Relaxed structures: amorphous Sb19Si12Se41Te28

A learned potential made each cell by melting and quenching, and DFT then relaxed it at 0 K.

A cell of the glass, with its volume free (Sb18Se40Si12Te27), relaxed in r2SCAN+rVV10:
97
Lattice="14.7233 0 0 0 14.7233 0 0 0 14.7233" pbc="T T T"
Sb 0.471 8.635 0.125
Sb 7.345 10.023 0.09
Sb 9.018 6.653 0.183
Te 3.387 7.904 0.223
Se 8.832 1.002 0.755
Se 11.527 12.908 0.894
Si 8.203 13.562 1.211
Se 14.51 6.413 1.367
Se 6.007 13.006 1.527
Se 0.088 13.957 1.604
Se 9.598 9.772 1.73
Sb 12.006 7.173 1.767
Te 6.871 6.836 2.068
Se 3.296 0.367 2.345
Se 11.436 4.606 2.252
Te 4.363 9.308 2.409
Te 2.544 11.408 2.379
Si 12.73 13.848 2.562
Se 4.488 4.048 2.684
Si 9.732 0.895 2.877
Te 0.176 10.058 2.916
Se 1.016 3.217 3.101
Se 11.97 1.221 3.169
Sb 5.645 0.084 3.422
Si 3.122 2.373 3.373
Sb 2.342 5.457 3.357
Se 9.101 13.451 3.352
Sb 8.655 8.451 3.691
Se 8.568 2.362 4.189
Sb 9.736 4.727 4.22
Te 12.062 8.11 4.423
Te 12.923 12.302 4.553
Se 7.205 10.475 4.661
Se 1.093 14.281 5.028
Sb 13.496 5.526 5.218
Se 4.859 13.251 5.437
Se 3.987 2.04 5.507
Te 0.749 8.873 5.585
Te 2.837 10.801 5.734
Se 2.563 5.285 5.989
Se 5.093 7.627 5.96
Si 3.139 14.683 5.983
Te 11.492 3.902 6.252
Te 10.817 12.458 6.4
Si 6.649 9.239 6.463
Te 0.631 3.877 6.833
Se 6.759 4.355 7.033
Si 0.491 13.992 7.22
Se 8.341 7.862 7.252
Sb 7.99 14.134 7.319
Si 6.467 6.563 7.441
Se 13.427 0.557 7.837
Se 14.382 11.949 7.897
Te 13.735 6.511 7.988
Se 6.055 10.553 8.235
Si 12.452 13.215 8.183
Se 2.531 14.393 8.18
Te 1.593 7.946 8.335
Se 9.28 1.404 8.394
Te 12.017 8.923 8.442
Te 3.44 10.355 8.414
Se 5.911 0.266 8.689
Te 3.457 3.276 8.919
Si 5.714 4.325 9.091
Te 8.892 12.062 9.126
Se 5.651 6.563 9.591
Si 7.516 1.359 9.861
Te 10.323 4.455 10.146
Te 11.184 13.111 10.359
Sb 2.32 5.209 10.631
Se 6.956 3.385 10.737
Te 14.676 3.59 10.841
Te 10.627 8.522 10.816
Sb 14.403 9.086 10.839
Te 0.928 11.713 10.978
Sb 12.551 5.852 11.128
Se 4.07 0.829 11.401
Se 8.193 0.329 11.763
Te 13.885 14.278 12.285
Sb 3.757 9.513 12.438
Se 0.976 7.451 12.465
Se 5.825 10.876 12.505
Sb 10.098 3.424 12.804
Te 12.338 9.654 12.843
Se 3.535 4.562 12.869
Sb 5.874 14.502 12.985
Si 3.707 2.275 13.133
Se 8.098 8.245 13.074
Te 2.089 11.562 13.522
Se 12.841 1.524 13.622
Se 11.91 5.199 13.568
Sb 0.031 3.304 13.742
Se 7.995 4.532 13.899
Te 8.779 12.259 13.862
Se 1.806 1.477 14.112
Se 5.544 1.953 14.431
Sb 13.784 12.401 14.436

A cell of the glass, with its volume free (Sb20Se42Si12Te29), relaxed in r2SCAN+rVV10:
103
Lattice="14.9005 0 0 0 14.9005 0 0 0 14.9005" pbc="T T T"
Te 13.268 9.368 0.336
Sb 9.304 11.057 0.828
Se 11.3 13.948 0.754
Sb 2.11 11.13 0.875
Se 7.832 0.376 1.126
Te 2.404 8.329 1.286
Se 5.673 3.012 1.435
Te 10.672 5.251 1.444
Te 1.662 3.921 1.45
Se 8.376 8.746 1.561
Te 14.266 11.622 1.624
Se 0.825 14.887 1.756
Se 13.172 2.715 2.214
Sb 4.913 5.336 2.421
Sb 14.368 7.134 2.42
Si 0.419 2.003 2.644
Sb 4.768 9.419 2.703
Se 3.388 11.589 3.136
Se 7.358 5.879 3.271
Te 7.147 12.497 3.327
Se 3.945 0.341 3.352
Te 10.852 10.954 3.355
Si 5.169 2.197 3.498
Te 11.706 6.842 3.507
Se 9.982 2.296 3.927
Se 0.569 5.426 3.982
Sb 9.002 8.765 4.105
Si 12.227 2.025 4.164
Te 14.562 9.152 4.383
Te 9.585 13.23 4.364
Se 4.14 4.025 4.529
Se 12.732 14.692 4.489
Te 3.924 7.695 4.796
Se 6.859 10.375 4.793
Se 6.866 1.647 4.917
Se 0.833 2.108 4.897
Se 1.072 13.202 5.112
Sb 5.36 14.438 5.532
Si 14.73 0.142 5.552
Sb 6.963 4.954 5.702
Si 10.307 3.311 5.985
Se 12.596 3.322 6.014
Sb 0.736 7.204 6.081
Se 9.551 5.418 6.231
Te 6.048 7.603 6.575
Se 4.103 11.838 6.739
Te 13.272 11.251 6.989
Se 3.441 0.78 7.111
Se 9.655 9.026 7.224
Se 9.331 1.753 7.388
Te 13.147 6.793 7.43
Sb 2.04 13.362 7.573
Sb 8.578 11.347 7.699
Se 14.549 0.469 7.788
Te 1.11 9.841 7.815
Se 6.854 14.096 8.106
Se 5.231 3.726 8.266
Sb 12.422 13.611 8.381
Si 5.367 12.443 8.562
Te 3.409 8.098 8.696
Sb 11.83 9.581 8.849
Se 6.511 10.565 9.203
Sb 4.67 0.888 9.491
Si 9.741 2.398 9.545
Se 7.702 6.17 9.481
Te 14.484 6.043 9.713
Te 11.223 4.354 9.928
Te 10.331 11.75 9.945
Si 6.573 4.255 10.008
Sb 3.14 4.602 10.069
Se 3.883 13.258 10.133
Te 1.095 8.382 10.329
Se 10.655 0.475 10.424
Te 2.183 2.009 10.526
Te 14.197 13.165 10.596
Se 7.816 2.492 10.783
Si 9.467 5.886 10.937
Se 10.604 7.807 11.248
Te 13.59 10.6 11.33
Se 13.723 2.188 11.8
Se 5.152 4.543 11.786
Sb 4.521 7.67 11.952
Si 11.832 1.126 12.303
Te 3.333 10.274 12.409
Sb 5.782 11.61 12.372
Te 2.04 6.362 12.501
Se 8.556 13.763 12.943
Se 8.696 5.248 12.965
Te 7.48 9.363 12.994
Se 5.39 0.878 13.073
Se 1.661 14.103 13.158
Te 12.532 13.692 13.271
Se 10.391 2.094 13.807
Sb 10.159 7.245 13.891
Se 11.234 10.367 14.018
Sb 14.764 0.872 14.083
Se 2.117 2.652 14.095
Si 6.728 14.356 14.21
Te 12.526 5.742 14.353
Te 5.737 7.839 14.505
Si 9.599 0.086 14.605
Sb 3.367 0.382 14.785
Se 5.499 12.539 14.877

A cell of the glass, with its volume free (Sb18Se40Si12Te27), relaxed in r2SCAN+rVV10:
97
Lattice="14.8346 0 0 0 14.8346 0 0 0 14.8346" pbc="T T T"
Te 12.606 9.705 0.121
Se 3.315 12.199 0.055
Se 8.71 4.035 0.241
Te 1.537 0.862 0.736
Te 1.109 7.423 0.685
Te 3.37 8.747 1.507
Te 2.195 4.919 1.631
Te 13.043 11.939 1.749
Se 9.296 6.741 2.035
Se 5.541 2.982 2.218
Sb 11.763 5.644 2.163
Te 14.569 3.963 2.446
Se 5.363 14.013 2.401
Sb 8.351 12.941 2.486
Te 8.823 0.911 2.743
Sb 10.201 9.109 2.758
Te 12.951 8.106 2.865
Te 6.927 9.715 2.938
Sb 6.24 6.938 3.009
Te 3.184 2.363 3.09
Si 6.367 1.089 3.196
Te 10.916 12.234 3.587
Se 3.813 7.592 3.745
Te 0.119 14.049 3.937
Te 3.283 11.626 4.018
Te 1.083 9.885 4.282
Se 12.188 1.528 4.802
Se 9.24 3.931 4.784
Sb 13.948 11.625 5.152
Sb 14.741 3.826 5.327
Te 7.946 12.669 5.257
Te 2.472 13.919 5.276
Se 5.651 1.063 5.406
Se 1.351 5.949 5.554
Se 6.5 6.677 5.617
Te 10.103 8.594 5.564
Se 12.519 5.166 5.732
Si 11.181 3.323 5.827
Sb 7.161 9.901 5.804
Sb 8.906 6.075 6.374
Sb 4.596 3.927 6.627
Te 4.33 10.031 6.687
Sb 7.809 1.306 6.87
Si 12.466 0.861 7.003
Se 0.426 11.782 7.391
Se 11.915 13.538 7.46
Se 14.641 0.839 7.709
Si 1.686 5.898 7.817
Te 5.223 12.685 7.904
Se 3.38 2.057 8.037
Se 11.133 2.467 7.986
Se 3.915 6.027 8.117
Te 6.971 3.797 8.212
Si 14.103 13.495 8.267
Sb 12.07 7.624 8.384
Se 9.033 11.399 8.444
Te 5.811 8.797 8.779
Se 0.601 4.178 8.903
Se 0.748 7.699 8.921
Se 9.566 7.709 9.239
Te 6.91 14.771 9.155
Se 12.318 10.058 9.315
Si 10.094 9.891 9.745
Sb 6.746 11.283 9.802
Sb 4.836 2.207 10.165
Si 14.71 5.955 10.161
Se 14.551 13.073 10.438
Se 12.481 6.084 10.456
Se 10.618 13.741 11.006
Se 3.729 4.46 11.312
Sb 14.83 0.643 11.398
Se 3.837 10.765 11.469
Se 9.465 4.544 11.634
Se 6.682 7.018 11.665
Te 2.9 0.542 11.761
Se 9.406 10.166 11.934
Se 0.788 6.042 12.26
Se 3.172 8.709 12.458
Si 10.76 11.966 12.474
Sb 5.943 4.717 12.647
Se 8.019 1.18 12.69
Se 12.854 11.211 12.761
Si 9.99 0.005 12.903
Se 6.196 13.249 13.006
Te 0.056 3.749 13.135
Si 9.399 2.927 13.202
Si 5.241 7.98 13.163
Si 4.883 11.492 13.383
Se 11.346 1.745 13.534
Sb 2.684 2.822 13.665
Sb 9.47 6.199 13.8
Te 14.494 14.302 13.897
Se 6.31 9.789 14.047
Te 12.268 5.96 14.221
Se 9.943 13.06 14.333
Se 4.889 6.214 14.584
Sb 4.45 14.519 14.753

A cell of the glass, with its volume free (Sb20Se42Si12Te29), relaxed in r2SCAN+rVV10:
103
Lattice="15.1187 0 0 0 15.1187 0 0 0 15.1187" pbc="T T T"
Sb 3.246 12.009 0.125
Se 7.473 1.727 0.192
Te 12.969 9.377 0.214
Si 5.963 3.44 0.316
Si 2.826 4.795 0.482
Se 4.199 6.629 0.632
Si 6.689 11.554 0.801
Sb 14.289 3.4 1.015
Sb 7.905 8.548 0.968
Se 3.912 2.874 1.13
Se 2.337 9.476 1.108
Se 1.426 13.132 1.589
Se 7.149 4.799 1.733
Se 1.018 5.098 1.836
Se 8.52 10.863 2.003
Se 4.946 12.07 2.134
Se 13.843 14.933 2.091
Sb 11.601 1.119 2.299
Sb 0.328 10.847 2.281
Si 5.459 6.154 2.489
Se 10.276 6.67 2.564
Te 10.936 4.083 2.752
Sb 11.695 9.413 2.876
Te 9.835 14.16 3.021
Se 6.427 8.121 3.102
Te 13.962 7.877 3.526
Se 1.665 1.3 3.796
Se 5.481 0.785 3.874
Sb 7.878 1.936 3.861
Si 14.639 0.545 4.121
Te 12.909 11.707 4.149
Se 4.298 5.291 4.206
Sb 2.891 7.579 4.216
Se 1.569 10.517 4.615
Se 13.165 2.024 4.91
Se 6.806 12.428 5.046
Sb 9.693 6.643 5.116
Se 9.382 0.321 5.212
Se 3.42 13.354 5.445
Si 5.5 14.292 5.423
Te 0.105 4.259 5.476
Se 7.487 3.773 5.645
Sb 14.414 9.743 5.64
Si 1.951 15.085 5.644
Se 15.035 14.033 5.682
Te 10.615 9.198 5.777
Te 12.11 5.234 5.884
Te 1.147 6.739 6.274
Te 4.339 8.775 6.333
Si 7.145 12.735 7.274
Se 2.48 1.094 7.529
Te 5.233 6.44 7.541
Se 6.235 14.823 7.55
Te 12.347 7.342 7.653
Sb 8.307 2.639 7.813
Te 13.21 1.909 8.029
Sb 0.688 3.004 8.02
Se 9.277 12.373 7.996
Se 6.05 11.184 8.573
Te 0.641 11.65 8.621
Te 9.717 4.924 8.69
Se 8.618 8.54 8.923
Si 8.185 10.767 9.24
Te 6.06 3.401 9.339
Te 0.563 8.574 9.551
Te 13.426 5.553 9.696
Te 1.751 6.008 9.945
Te 15.033 14.02 9.864
Se 12.122 9.523 9.966
Te 4.374 6.997 10.116
Se 3.758 13.614 10.53
Si 9.989 9.001 10.708
Sb 7.912 5.007 10.826
Sb 2.528 10.203 10.79
Te 11.121 15.046 10.848
Te 12.974 1.932 10.862
Te 2.594 1.986 11.152
Sb 12.885 12.882 11.344
Se 8.906 10.921 11.415
Sb 13.258 7.735 11.503
Se 6.693 0.371 11.886
Se 9.161 2.973 12.012
Te 5.205 12.082 12.002
Sb 2.024 14.57 12.208
Te 10.379 7.157 12.326
Sb 0.624 3.471 12.543
Se 3.377 8.501 12.718
Te 0.677 11.14 12.744
Si 7.288 2.221 13.078
Se 5.754 3.938 13.205
Se 2.361 5.219 13.419
Si 5.8 14.059 13.443
Sb 1.167 8.639 14.017
Se 11.102 10.425 13.967
Te 13.549 13.707 13.962
Se 13.046 4.983 14.461
Se 6.194 9.806 14.536
Se 3.919 14.764 14.485
Se 0.564 1.88 14.577
Te 11.019 12.93 14.592
Se 11.318 1.49 14.822
Se 7.522 13.356 14.775
Sb 10.66 3.996 14.997

A cell of the glass, with its volume free (Sb18Se40Si12Te27), relaxed in r2SCAN+rVV10:
97
Lattice="14.6143 0 0 0 14.6143 0 0 0 14.6143" pbc="T T T"
Se 12.317 4.504 0.072
Te 9.353 10.735 0.146
Si 10.264 5.593 0.195
Se 9.774 0.546 0.38
Se 6.823 10.287 0.414
Sb 1.083 3.26 0.569
Se 12.229 11.817 0.759
Te 3.487 14.608 1.037
Se 8.846 4.082 1.159
Si 7.046 5.482 1.332
Se 14.131 0.478 1.561
Se 0.024 7.115 1.698
Se 10.823 7.248 1.707
Si 12.68 5.949 1.789
Se 1.207 11.377 1.878
Te 7.298 0.338 1.956
Se 5.402 4.071 2.043
Se 2.786 2.166 2.199
Se 3.413 8.239 2.2
Sb 11.139 13.915 2.225
Se 7.532 7.211 2.717
Sb 3.676 10.814 2.784
Sb 12.987 10.481 2.909
Te 8.621 12.823 3.248
Sb 1.021 13.658 3.21
Te 4.919 14.097 3.394
Se 12.948 4.849 3.795
Si 0.177 6.254 3.823
Se 2.04 4.904 3.888
Sb 5.213 7.429 3.925
Te 10.273 10.158 4.044
Se 10.891 1.6 4.245
Se 6.292 9.772 4.524
Te 13.334 12.62 4.706
Sb 9.133 3.529 4.942
Se 0.171 8.024 5.207
Se 0.088 1.746 5.301
Se 2.836 10.67 5.262
Te 10.7 6.492 5.45
Si 1.374 3.638 5.68
Sb 9.825 14.462 5.886
Te 7.453 1.412 6.003
Si 4.931 10.689 6.129
Se 3.214 2.659 6.611
Te 5.835 13.003 6.572
Te 6.369 4.908 6.741
Te 11.105 10.26 6.704
Se 3.36 6.648 6.84
Te 8.995 8.277 6.869
Si 1.527 1.171 7.021
Se 14.551 4.646 7.117
Se 1.992 13.572 7.081
Te 10.692 4.189 7.207
Sb 0.93 7.012 7.56
Te 11.223 1.253 8.176
Se 4.948 9.664 8.154
Te 8.147 12.111 8.251
Sb 7.624 3.106 8.594
Se 13.264 12.765 8.691
Sb 4.998 6.197 8.942
Si 0.678 13.776 8.977
Se 0.567 1.453 9.072
Te 12.178 7.919 9.142
Te 9.356 7.215 9.371
Se 5.628 1.654 9.613
Se 0 9.5 9.611
Sb 5.679 11.762 9.58
Te 9.287 0.632 10.062
Se 3.46 4.515 10.239
Te 10.277 11.391 10.445
Se 7.076 4.79 10.745
Se 3.347 8.585 10.915
Si 5.299 3.412 11.024
Sb 13.532 11.595 11.011
Te 1.697 12.681 10.979
Te 0.479 5.966 11.292
Si 1.122 8.38 11.297
Se 6.554 9.967 11.389
Sb 12.337 6.433 11.564
Te 12.676 2.313 11.691
Te 9.983 2.816 11.724
Sb 9.626 9.159 12.19
Te 12.602 14.267 12.544
Se 6.795 13.452 12.81
Te 1.584 1.658 12.926
Se 9.35 6.235 12.921
Sb 9.409 13.216 12.999
Te 12.341 8.823 13.074
Se 5.24 2.588 13.184
Si 6.094 11.313 13.161
Se 0.892 9.311 13.379
Sb 3.493 8.853 13.543
Se 3.863 11.467 13.634
Se 6.115 6.202 13.964
Sb 0.446 13.937 13.989
Se 2.637 5.223 14.27
Si 4.737 4.448 14.463

A cell of the glass, with its volume free (Sb20Se42Si12Te29), relaxed in r2SCAN+rVV10:
103
Lattice="14.9106 0 0 0 14.9106 0 0 0 14.9106" pbc="T T T"
Te 8.663 5.86 0.004
Se 5.263 0.356 0.061
Te 7.327 9.181 0.224
Se 9.416 2.134 0.441
Te 13.329 9.367 0.53
Te 13.951 1.603 1.193
Se 4.729 5.757 1.313
Te 9.037 13.041 1.429
Sb 4.377 13.19 1.385
Te 1.772 14.414 1.469
Sb 6.545 1.987 1.642
Si 2.913 8.82 1.934
Se 1.786 10.805 2.073
Se 12.466 11.256 2.165
Se 2.166 3.505 2.295
Te 12.108 14.804 2.297
Te 12.287 4.278 2.501
Si 3.048 5.526 2.832
Te 11.033 6.768 2.769
Se 1.493 7.223 2.778
Sb 10.206 2.139 2.955
Se 4.776 9.268 3.152
Te 7.655 14.722 3.159
Se 8.165 4.286 3.401
Sb 5.993 6.921 3.358
Sb 0.061 2.631 3.767
Te 2.011 0.482 4.026
Se 9.558 9.462 3.953
Se 5.335 1.987 4.098
Si 11.597 10.485 4.155
Se 4.147 5.774 4.83
Te 0.603 13.145 4.911
Si 7.062 3.165 4.988
Si 12.029 7.201 5.04
Se 13.164 9.181 5.212
Se 11.325 12.521 5.18
Te 13.92 5.455 5.448
Te 12.783 1.154 5.706
Se 7.601 11.971 5.936
Se 8.704 1.928 6.137
Si 9.162 8.637 6.112
Se 7.02 8.152 6.259
Te 4.017 10.998 6.375
Te 4.359 14.585 6.449
Sb 11.76 3.61 6.474
Se 10.415 6.754 6.58
Te 1.561 2.975 6.786
Se 6.164 4.235 6.827
Si 9.722 12.034 6.811
Te 2.798 8.558 7.249
Se 0.666 13.352 7.431
Sb 7.147 14.389 7.528
Se 10.137 9.986 7.718
Si 7.727 3.026 7.933
Te 0.325 5.924 7.942
Sb 14.577 1.328 8.123
Sb 6.471 10.599 8.113
Se 9.947 13.694 8.31
Sb 3.246 12.864 8.362
Te 13.76 8.182 8.84
Se 9.182 4.43 8.952
Te 12.905 3.672 9.125
Sb 3.951 1.799 9.25
Se 6.115 12.91 9.426
Se 7.036 1.5 9.453
Te 1.821 9.681 9.552
Se 4.398 4.355 9.924
Sb 10.424 2.348 9.968
Te 5.245 7.443 10.076
Se 1.485 2.022 10.298
Te 4.47 9.995 10.701
Se 1.466 5.987 10.994
Te 7.84 10.638 11.07
Se 1.325 13.095 11.131
Te 12.566 14.759 11.106
Sb 10.132 12.607 11.194
Te 9.521 8.458 11.289
Se 4.465 0.355 11.402
Se 13.402 10.89 11.546
Sb 14.476 7.699 11.602
Te 12.056 6.249 11.713
Si 14.127 13.069 11.942
Si 4.731 4.39 12.153
Sb 2.081 0.442 12.323
Sb 8.199 5.007 12.272
Se 8.656 14.446 12.306
Se 10.276 3.163 12.405
Se 14.358 3.021 12.525
Se 5.516 6.566 12.496
Si 1.009 4.666 12.804
Se 6.46 3.127 12.945
Se 2.999 3.724 13.529
Si 12.78 11.178 13.738
Se 10.554 11.548 13.765
Sb 12.719 4.577 13.892
Se 3.486 12.557 13.93
Sb 9.841 8.366 14.116
Se 14.012 13.048 14.262
Sb 10.394 14.799 14.322
Se 0.066 5.951 14.441
Sb 1.693 10.647 14.384
Se 3.234 8.541 14.601
Te 7.049 11.89 14.679
